Relaxed surfaces of CaPd3O6 (Cmmm)

Miller indices refer to the conventional cell with roughly a = 7.2 Å, b = 10.2 Å, c = 3.2 Å. A slab's termination, or an adsorbate's site, needn't be the most stable one. Unless it was free, the lattice is the bulk crystal's, which may come from another functional.

A (021) slab (4 Ca, 24 O and 12 Pd atoms), relaxed in r2SCAN:
40
Lattice="6.9915 0 0 -3.2708 6.1793 0 0 0 24.4827" pbc="T T F"
O -0.189 1.835 7.62
O 2.011 5.488 7.62
O 3.943 1.835 7.739
Ca 1.982 3.016 8.055
Pd 6.97 0.013 8.297
Pd -1.562 2.987 8.296
Pd 0.35 6.163 8.296
O 0.029 4.192 8.604
O 1.75 0.692 8.909
O 3.927 4.309 8.909
O 3.832 0.161 10.279
O 5.371 2.717 10.279
O 2.384 2.774 10.367
Pd 2.052 0.871 10.891
Pd 5.575 0.853 10.881
Ca 0.457 3.935 10.863
Pd 3.911 3.958 10.891
O -1.52 5.125 11.357
O 0.29 1.556 11.572
O 2.481 5.196 11.572
O 2.379 1.047 12.91
O 3.908 3.587 12.91
O 0.917 3.657 13.126
Pd 0.616 1.732 13.592
Pd 4.085 1.75 13.602
Ca -1.059 4.847 13.62
Pd 2.478 4.824 13.592
O -2.986 6.008 14.116
O -1.164 2.442 14.204
O 1.018 6.066 14.204
O 0.919 1.911 15.574
O 2.462 4.473 15.574
O -0.631 4.59 15.879
Pd -0.952 2.62 16.186
Pd 2.69 2.59 16.186
Pd 0.96 5.795 16.186
Ca -2.584 5.766 16.428
O 5.717 0.768 16.744
O 2.857 0.768 16.862
O 4.378 3.295 16.862

A (001) slab (4 Ca, 24 O and 12 Pd atoms), relaxed in r2SCAN with the first 20 atoms held:
40
Lattice="6.2295 0 0 -2.0537 5.8813 0 0 0 26.1292" pbc="T T F"
Pd 3.115 0 10.684
O 3.457 1.969 10.684
Pd -1.027 2.941 10.684
O 0.719 3.913 10.684
Pd 0 0 12.271
O 1.924 0.449 12.271
O -0.21 1.965 12.271
Ca 2.088 2.941 12.271
O 4.386 3.916 12.271
O 2.251 5.432 12.271
Pd 3.115 0 13.858
O 3.457 1.969 13.858
Pd -1.027 2.941 13.858
O 0.719 3.913 13.858
Pd 0 0 15.445
O 1.924 0.449 15.445
O -0.21 1.965 15.445
Ca 2.088 2.941 15.445
O 4.386 3.916 15.445
O 2.251 5.432 15.445
O 3.58 1.881 7.295
O 0.596 4 7.295
Pd 3.115 0 7.494
Pd -1.027 2.941 7.494
Ca 2.088 2.941 8.878
O 1.901 0.47 9.179
O -0.182 1.949 9.179
O 4.358 3.932 9.179
O 2.275 5.411 9.179
Pd 0 0 9.27
Pd 3.115 0 17.067
O 3.439 1.982 17.093
Pd -1.027 2.941 17.067
O 0.737 3.9 17.093
Pd 0 0 18.275
O 1.876 0.441 18.498
O -0.202 1.917 18.498
O 4.378 3.965 18.498
O 2.3 5.44 18.498
Ca 2.088 2.941 18.694
